Relaxed structures: P63/mmc Na3P(0001) on Cmcm SnSe(010)

5 cells of Na3P(0001) on 6 of SnSe(010), with [1-100] along [001]; the film is strained by +4.2% and −0.3% in the plane and −0.2% along its normal. The learned potential PET-MAD placed the film on the substrate, for up to three pairs of terminations. DFT then relaxed up to 6 Å on each side of the interface, with the rest of the substrate held and the rest of the film rigid, and the same atoms of each slab alone.

The interface (90 Na, 30 P, 48 Se and 48 Sn atoms), relaxed in r2SCAN+rVV10:
216
Lattice="-8.4568 0 0 -4.2284 -12.7658 0 0 0 61.44" pbc="T T F"
Sn -7.536 -8.677 6.89
Sn -3.308 -8.677 6.89
Sn -7.536 -4.422 6.89
Sn -3.308 -4.422 6.89
Sn -7.536 -0.167 6.89
Sn -3.308 -0.167 6.89
Se -9.493 -10.709 7.136
Se -5.265 -10.709 7.136
Se -9.493 -6.454 7.136
Se -5.265 -6.454 7.136
Se -5.265 -2.199 7.136
Se -1.036 -2.199 7.136
Se -7.384 -8.587 9.59
Se -3.156 -8.587 9.59
Se -7.384 -4.332 9.59
Se -3.156 -4.332 9.59
Se -7.384 -0.076 9.59
Se -3.156 -0.076 9.59
Sn -9.666 -10.826 9.838
Sn -5.438 -10.826 9.838
Sn -9.666 -6.571 9.838
Sn -5.438 -6.571 9.838
Sn -5.438 -2.316 9.838
Sn -1.209 -2.316 9.838
Sn -11.628 -10.638 12.827
Sn -7.4 -10.638 12.827
Sn -7.4 -6.383 12.827
Sn -3.171 -6.383 12.827
Sn -7.4 -2.128 12.827
Sn -3.171 -2.128 12.827
Se -9.514 -8.511 13.073
Se -5.285 -8.511 13.073
Se -9.514 -4.255 13.073
Se -5.285 -4.255 13.073
Se -5.285 0 13.073
Se -1.057 0 13.073
Se -11.628 -10.638 15.533
Se -7.4 -10.638 15.533
Se -7.4 -6.383 15.533
Se -3.171 -6.383 15.533
Se -7.4 -2.128 15.533
Se -3.171 -2.128 15.533
Sn -9.514 -8.511 15.779
Sn -5.285 -8.511 15.779
Sn -9.514 -4.255 15.779
Sn -5.285 -4.255 15.779
Sn -5.285 0 15.779
Sn -1.057 0 15.779
Sn -7.4 -8.511 18.695
Sn -3.171 -8.511 18.695
Sn -7.4 -4.255 18.695
Sn -3.171 -4.255 18.695
Sn -7.4 0 18.695
Sn -3.171 0 18.695
Se -9.514 -10.638 18.942
Se -5.285 -10.638 18.942
Se -9.514 -6.383 18.942
Se -5.285 -6.383 18.942
Se -5.285 -2.128 18.942
Se -1.057 -2.128 18.942
Se -7.4 -8.511 21.401
Se -3.171 -8.511 21.401
Se -7.4 -4.255 21.401
Se -3.171 -4.255 21.401
Se -7.4 0 21.401
Se -3.171 0 21.401
Sn -9.514 -10.638 21.647
Sn -5.285 -10.638 21.647
Sn -9.514 -6.383 21.647
Sn -5.285 -6.383 21.647
Sn -5.285 -2.128 21.647
Sn -1.057 -2.128 21.647
Sn -11.267 -10.338 24.428
Sn -7.204 -1.812 24.535
Sn -7.167 -6.227 24.628
Sn -2.927 -1.903 24.621
Sn -7.34 -10.259 24.689
Se -5.181 -12.708 24.841
Se -9.448 -12.606 24.78
Se -9.406 -8.402 24.807
Se -5.246 -8.352 24.848
Sn -2.915 -6.19 24.774
Se -5.183 -4.226 24.811
Se -9.466 -4.108 24.863
Se -11.575 -10.478 27.168
Se -7.283 -2.023 27.28
Se -7.262 -10.578 27.442
Se -7.383 -6.176 27.429
Se -3.167 -1.982 27.386
Sn -9.228 -12.574 27.531
Sn -5.028 -12.432 27.495
Sn -4.977 -8.51 27.519
Sn -5.185 -4.127 27.498
Sn -9.193 -3.966 27.507
Se -3.093 -6.302 27.555
Sn -9.33 -7.922 28.559
Na -2.837 -4.155 29.79
Na -10.926 -10.547 29.895
Na -6.191 -7.08 29.948
Na -2.491 -0.616 29.915
Na -6.257 -2.073 30.008
Na -7.544 -10.13 30.529
Na -7.962 -4.809 30.725
P -9.031 -7.499 31.09
Na -3.437 -7.368 31.089
P -9.226 -12.508 31.324
P -4.843 -9.882 31.46
P -5.072 -4.836 31.462
P -0.906 -2.436 31.48
Na -12.222 -12.665 31.55
Na -3.772 -2.274 32.099
Na -10.492 -10.033 32.75
Na -6.611 -12.086 32.828
Na -6.334 -7.564 32.794
Na -2.093 -4.828 32.791
Na -6.803 -2.86 32.916
Na -9.4 -12.685 34.209
Na -9.198 -7.435 34.199
Na -4.865 -9.934 34.266
Na -4.968 -5.037 34.269
Na -0.934 -2.148 34.282
Na -12.116 -12.566 35.724
P -6.501 -12.568 35.726
P -10.729 -10.015 35.726
Na -7.887 -10.013 35.724
P -6.501 -7.462 35.726
Na -3.659 -7.46 35.724
Na -7.887 -4.906 35.724
P -2.272 -4.909 35.726
P -6.501 -2.356 35.726
Na -3.659 -2.353 35.724
Na -9.268 -12.565 37.204
Na -5.039 -10.011 37.204
Na -9.268 -7.458 37.204
Na -5.039 -4.905 37.204
Na -0.811 -2.352 37.204
Na -6.459 -12.566 38.604
Na -10.687 -10.013 38.604
Na -6.459 -7.46 38.604
Na -2.231 -4.907 38.604
Na -6.459 -2.354 38.604
Na -12.067 -12.563 40.081
P -9.222 -12.56 40.083
Na -7.838 -10.01 40.081
P -4.994 -10.007 40.083
P -9.222 -7.454 40.083
Na -3.61 -7.456 40.081
Na -7.839 -4.903 40.081
P -4.994 -4.901 40.083
Na -3.61 -2.35 40.081
P -9.222 -2.348 40.083
Na -6.459 -12.564 41.56
Na -10.688 -10.011 41.56
Na -6.459 -7.458 41.56
Na -2.231 -4.905 41.56
Na -6.459 -2.352 41.56
Na -9.268 -12.564 42.964
Na -5.04 -10.01 42.964
Na -9.268 -7.457 42.964
Na -5.04 -4.904 42.964
Na -0.811 -2.351 42.964
Na -12.116 -12.566 44.439
P -6.501 -12.568 44.44
P -10.729 -10.015 44.44
Na -7.887 -10.013 44.439
P -6.501 -7.462 44.44
Na -3.659 -7.46 44.439
Na -7.887 -4.906 44.439
P -2.272 -4.909 44.44
P -6.501 -2.356 44.44
Na -3.659 -2.353 44.439
Na -9.268 -12.565 45.919
Na -5.039 -10.011 45.919
Na -9.268 -7.458 45.919
Na -5.039 -4.905 45.919
Na -0.811 -2.352 45.919
Na -6.459 -12.566 47.319
Na -10.687 -10.013 47.319
Na -6.459 -7.46 47.319
Na -2.231 -4.907 47.319
Na -6.459 -2.354 47.319
Na -12.067 -12.563 48.796
P -9.222 -12.56 48.798
Na -7.838 -10.01 48.796
P -4.994 -10.007 48.798
P -9.222 -7.454 48.798
Na -3.61 -7.456 48.796
Na -7.839 -4.903 48.796
P -4.994 -4.901 48.798
Na -3.61 -2.35 48.796
P -9.222 -2.348 48.798
Na -6.477 -12.565 50.28
Na -10.705 -10.012 50.28
Na -6.477 -7.459 50.28
Na -2.248 -4.906 50.28
Na -6.477 -2.353 50.28
Na -9.288 -12.567 51.638
Na -5.06 -10.014 51.638
Na -9.288 -7.46 51.638
Na -5.06 -4.907 51.638
Na -0.831 -2.354 51.638
Na -12.146 -12.566 53.084
Na -7.917 -10.013 53.084
Na -3.689 -7.46 53.084
Na -7.917 -4.907 53.084
Na -3.689 -2.353 53.084
P -6.543 -12.569 53.162
P -10.771 -10.016 53.162
P -6.543 -7.463 53.162
P -2.314 -4.91 53.162
P -6.543 -2.357 53.162
Na -9.262 -12.562 54.574
Na -5.034 -10.008 54.574
Na -9.262 -7.455 54.574
Na -5.034 -4.902 54.574
Na -0.805 -2.349 54.574

The strained slab of P63/mmc Na3P(0001) alone (90 Na and 30 P atoms), relaxed in r2SCAN+rVV10:
120
Lattice="-8.4568 0 0 -4.2284 -12.7658 0 0 0 38.4" pbc="T T F"
Na -10.611 -9.889 6.939
Na -6.531 -7.852 6.89
Na -2.508 -4.362 6.882
Na -2.451 -0.189 6.915
Na -6.137 -2.342 6.976
Na -7.834 -4.966 8.031
Na -12.054 -12.569 8.113
Na -3.559 -7.37 8.239
P -9.217 -12.626 8.314
P -4.927 -9.983 8.308
P -9.149 -7.567 8.322
P -4.982 -4.83 8.335
P -0.793 -2.364 8.298
Na -7.785 -10.138 8.471
Na -3.61 -2.335 8.925
Na -6.246 -12.478 9.839
Na -10.722 -10.072 9.823
Na -6.439 -7.343 9.795
Na -2.051 -5.06 9.798
Na -6.625 -2.425 9.828
Na -9.248 -12.604 11.18
Na -5.021 -9.895 11.196
Na -9.223 -7.584 11.197
Na -4.979 -4.892 11.197
Na -0.845 -2.386 11.221
Na -12.108 -12.578 12.69
P -6.493 -12.581 12.691
P -10.721 -10.028 12.691
Na -7.879 -10.025 12.69
P -6.493 -7.474 12.691
Na -3.651 -7.472 12.69
Na -7.879 -4.919 12.69
P -2.265 -4.921 12.691
P -6.493 -2.368 12.691
Na -3.651 -2.366 12.69
Na -9.26 -12.577 14.169
Na -5.031 -10.024 14.169
Na -9.26 -7.471 14.169
Na -5.031 -4.917 14.169
Na -0.803 -2.364 14.169
Na -6.451 -12.579 15.57
Na -10.679 -10.026 15.57
Na -6.451 -7.472 15.57
Na -2.223 -4.919 15.57
Na -6.451 -2.366 15.57
Na -12.059 -12.575 17.046
P -9.214 -12.573 17.048
Na -7.83 -10.022 17.046
P -4.986 -10.02 17.048
P -9.214 -7.466 17.048
Na -3.602 -7.469 17.046
Na -7.83 -4.916 17.046
P -4.986 -4.913 17.048
P -9.214 -2.36 17.048
Na -3.602 -2.362 17.046
Na -6.451 -12.577 18.526
Na -10.68 -10.024 18.526
Na -6.451 -7.47 18.526
Na -2.223 -4.917 18.526
Na -6.451 -2.364 18.526
Na -9.26 -12.576 19.929
Na -5.032 -10.023 19.929
Na -9.26 -7.47 19.929
Na -5.032 -4.917 19.929
Na -0.803 -2.363 19.929
Na -12.108 -12.578 21.404
P -6.493 -12.581 21.406
P -10.721 -10.028 21.406
Na -7.879 -10.025 21.404
P -6.493 -7.474 21.406
Na -3.651 -7.472 21.404
Na -7.879 -4.919 21.404
P -2.265 -4.921 21.406
P -6.493 -2.368 21.406
Na -3.651 -2.366 21.404
Na -9.26 -12.577 22.884
Na -5.031 -10.024 22.884
Na -9.26 -7.471 22.884
Na -5.031 -4.917 22.884
Na -0.803 -2.364 22.884
Na -6.451 -12.579 24.285
Na -10.679 -10.026 24.285
Na -6.451 -7.472 24.285
Na -2.223 -4.919 24.285
Na -6.451 -2.366 24.285
Na -12.059 -12.575 25.761
P -9.214 -12.573 25.763
Na -7.83 -10.022 25.761
P -4.986 -10.02 25.763
P -9.214 -7.466 25.763
Na -3.602 -7.469 25.761
Na -7.83 -4.916 25.761
P -4.986 -4.913 25.763
P -9.214 -2.36 25.763
Na -3.602 -2.362 25.761
Na -6.469 -12.578 27.245
Na -10.697 -10.025 27.245
Na -6.469 -7.471 27.245
Na -2.24 -4.918 27.245
Na -6.469 -2.365 27.245
Na -9.28 -12.579 28.603
Na -5.052 -10.026 28.603
Na -9.28 -7.473 28.603
Na -5.052 -4.92 28.603
Na -0.823 -2.367 28.603
Na -12.137 -12.578 30.049
Na -7.909 -10.025 30.049
Na -3.681 -7.472 30.049
Na -7.909 -4.919 30.049
Na -3.681 -2.366 30.049
P -6.535 -12.582 30.128
P -10.763 -10.028 30.128
P -6.535 -7.475 30.128
P -2.307 -4.922 30.128
P -6.535 -2.369 30.128
Na -9.254 -12.574 31.539
Na -5.026 -10.021 31.539
Na -9.254 -7.468 31.539
Na -5.026 -4.915 31.539
Na -0.797 -2.361 31.539
